Relaxed structures: P63/mmc MoSe2(0001) on F-43m ZnTe(110)

11 cells of MoSe2(0001) on 4 of ZnTe(110), with [5-4-10] along [1-10]; the film is strained by +3.5% and −3.0% in the plane and +0.3% along its normal. The learned potential PET-MAD placed the film on the substrate, for up to three pairs of terminations. DFT then relaxed up to 6 Å on each side of the interface, with the rest of the substrate held and the rest of the film rigid, and the same atoms of each slab alone.

The strained slab of P63/mmc MoSe2(0001) alone (44 Mo and 88 Se atoms), relaxed in r2SCAN+rVV10:
132
Lattice="8.606 0 0 0 12.1707 0 0 0 38.4" pbc="T T F"
Se 0.649 0.27 7.665
Se 3.778 1.376 7.665
Se 6.908 2.483 7.665
Se 1.431 3.589 7.665
Se 4.561 4.696 7.665
Se 7.69 5.802 7.665
Se 2.213 6.909 7.665
Se 5.343 8.015 7.665
Se 8.472 9.122 7.665
Se 2.996 10.228 7.665
Se 6.125 11.334 7.665
Mo 5.626 1.013 9.318
Mo 0.149 2.12 9.318
Mo 3.279 3.226 9.318
Mo 6.408 4.333 9.318
Mo 0.931 5.439 9.318
Mo 4.061 6.546 9.318
Mo 7.19 7.652 9.318
Mo 1.714 8.758 9.318
Mo 4.843 9.865 9.318
Mo 7.973 10.971 9.318
Mo 2.496 12.077 9.318
Se 0.649 0.27 10.971
Se 3.778 1.376 10.971
Se 6.908 2.483 10.971
Se 1.431 3.589 10.971
Se 4.561 4.696 10.971
Se 7.69 5.802 10.971
Se 2.214 6.909 10.971
Se 5.343 8.015 10.971
Se 8.472 9.121 10.971
Se 2.996 10.228 10.971
Se 6.125 11.334 10.971
Se 5.632 1.047 14.257
Se 0.156 2.153 14.257
Se 3.285 3.26 14.257
Se 6.415 4.366 14.257
Se 0.938 5.473 14.257
Se 4.067 6.579 14.257
Se 7.197 7.685 14.257
Se 1.72 8.792 14.257
Se 4.85 9.898 14.257
Se 7.979 11.005 14.257
Se 2.503 12.111 14.257
Mo 0.654 0.304 15.915
Mo 3.784 1.41 15.915
Mo 6.913 2.516 15.915
Mo 1.437 3.623 15.915
Mo 4.566 4.729 15.915
Mo 7.696 5.836 15.915
Mo 2.219 6.942 15.915
Mo 5.349 8.049 15.915
Mo 8.478 9.155 15.915
Mo 3.002 10.261 15.915
Mo 6.131 11.368 15.915
Se 5.63 1.046 17.573
Se 0.154 2.152 17.573
Se 3.283 3.259 17.573
Se 6.413 4.365 17.573
Se 0.936 5.471 17.573
Se 4.066 6.578 17.573
Se 7.195 7.684 17.573
Se 1.719 8.791 17.573
Se 4.848 9.897 17.573
Se 7.978 11.004 17.573
Se 2.501 12.11 17.573
Se 0.662 0.298 20.832
Se 3.792 1.404 20.832
Se 6.921 2.511 20.832
Se 1.445 3.617 20.832
Se 4.574 4.724 20.832
Se 7.704 5.83 20.832
Se 2.227 6.936 20.832
Se 5.356 8.043 20.832
Se 8.486 9.149 20.832
Se 3.009 10.256 20.832
Se 6.139 11.362 20.832
Mo 5.64 1.042 22.489
Mo 0.163 2.148 22.489
Mo 3.293 3.255 22.489
Mo 6.422 4.361 22.489
Mo 0.946 5.467 22.489
Mo 4.075 6.574 22.489
Mo 7.205 7.68 22.489
Mo 1.728 8.787 22.489
Mo 4.857 9.893 22.489
Mo 7.987 10.999 22.489
Mo 2.51 12.106 22.489
Se 0.663 0.299 24.146
Se 3.793 1.405 24.146
Se 6.922 2.512 24.146
Se 1.446 3.618 24.146
Se 4.575 4.724 24.146
Se 7.705 5.831 24.146
Se 2.228 6.937 24.146
Se 5.357 8.044 24.146
Se 8.487 9.15 24.146
Se 3.01 10.257 24.146
Se 6.14 11.363 24.146
Se 5.642 1.064 27.459
Se 0.166 2.171 27.459
Se 3.295 3.277 27.459
Se 6.424 4.384 27.459
Se 0.948 5.49 27.459
Se 4.077 6.596 27.459
Se 7.207 7.703 27.459
Se 1.73 8.809 27.459
Se 4.86 9.916 27.459
Se 7.989 11.022 27.459
Se 2.513 12.129 27.459
Mo 0.662 0.32 29.107
Mo 3.792 1.426 29.107
Mo 6.921 2.532 29.107
Mo 1.445 3.639 29.107
Mo 4.574 4.745 29.107
Mo 7.704 5.852 29.107
Mo 2.227 6.958 29.107
Mo 5.356 8.065 29.107
Mo 8.486 9.171 29.107
Mo 3.009 10.277 29.107
Mo 6.139 11.384 29.107
Se 5.641 1.062 30.759
Se 0.165 2.169 30.759
Se 3.294 3.275 30.759
Se 6.423 4.382 30.759
Se 0.947 5.488 30.759
Se 4.076 6.594 30.759
Se 7.206 7.701 30.759
Se 1.729 8.807 30.759
Se 4.859 9.914 30.759
Se 7.988 11.02 30.759
Se 2.512 12.127 30.759
